Relaxed structures: In0.375Ga0.625As0.875P0.125/In0.625Ga0.375As on InP(001)

Each layer is strained to the substrate's lattice, and an alloy is one quasirandom cell.

A superlattice of the two layers (As46Ga22In26P2), relaxed in r2SCAN:
96
Lattice="8.3226 0 0 0 8.3226 0 0 0 34.9803" pbc="T T T"
In 0.002 0.007 0.804
In 4.158 0.009 0.85
In 0.003 4.149 0.844
Ga 4.156 4.153 0.831
As 2.187 4.147 2.291
As 6.134 4.147 2.296
As 2.069 0.017 2.394
As 6.252 0.017 2.402
Ga 2.112 6.215 3.642
Ga 2.113 2.113 3.707
Ga 6.208 2.115 3.73
Ga 6.208 6.213 3.665
As 0.013 6.142 4.933
As 0.014 2.187 5.027
As 4.145 6.245 5.035
As 4.144 2.077 5.129
Ga 0.056 4.21 6.416
Ga 4.111 4.205 6.425
In 0.043 8.285 6.436
Ga 4.113 8.276 6.445
P 2.084 4.26 7.723
As 6.246 4.255 7.715
P 2.193 8.22 7.831
As 6.132 8.226 7.831
In 2.125 2.112 9.143
Ga 2.122 6.205 9.126
In 6.208 2.117 9.221
Ga 6.212 6.2 9.202
As 0.022 6.248 10.468
As 4.148 6.126 10.586
As 0.026 2.061 10.662
As 4.143 2.195 10.78
In 0.014 4.21 12.103
Ga 4.153 4.212 12.145
In 4.153 8.272 12.11
In 0.014 8.261 12.152
As 2.169 4.196 13.593
As 6.159 4.195 13.574
As 2.107 8.303 13.71
As 6.221 8.303 13.691
Ga 2.118 2.123 14.961
Ga 6.209 2.122 14.955
Ga 2.117 6.213 15.013
Ga 6.209 6.213 15.005
As 0.003 2.111 16.247
As 0.002 6.219 16.286
As 4.161 2.167 16.363
As 4.162 6.162 16.401
In 0.009 0.013 17.81
Ga 4.156 4.156 17.815
In 4.154 0.012 17.867
In 0.009 4.154 17.863
As 2.202 4.155 19.299
As 6.124 4.156 19.264
As 2.066 0.007 19.417
As 6.259 0.007 19.382
In 2.124 2.119 20.937
In 6.203 2.12 20.886
In 2.124 6.205 20.925
In 6.203 6.205 20.874
As 8.299 2.19 22.421
As 8.298 6.132 22.413
As 4.191 2.077 22.539
As 4.192 6.246 22.531
Ga 4.194 4.162 23.869
Ga 8.276 4.162 23.853
Ga 4.204 8.321 23.887
In 8.275 8.32 23.861
As 2.07 4.161 25.121
As 2.181 8.321 25.229
As 6.237 4.161 25.296
As 6.136 8.321 25.405
In 2.11 2.117 26.722
Ga 6.203 2.115 26.723
In 2.11 6.204 26.722
Ga 6.202 6.206 26.723
As 8.219 2.068 28.112
As 8.219 6.252 28.11
As 4.257 2.19 28.221
As 4.257 6.131 28.22
Ga 4.214 4.162 29.679
In 8.289 4.161 29.657
In 4.199 8.321 29.663
In 8.273 8.32 29.7
As 2.183 4.164 31.068
As 6.154 4.164 31.16
As 2.095 8.318 31.195
As 6.215 8.319 31.289
In 2.125 2.122 32.707
In 2.124 6.198 32.72
In 6.2 2.122 32.772
In 6.2 6.198 32.783
As 0.017 2.1 34.235
As 0.016 6.219 34.256
As 4.145 2.177 34.366
As 4.145 6.145 34.385
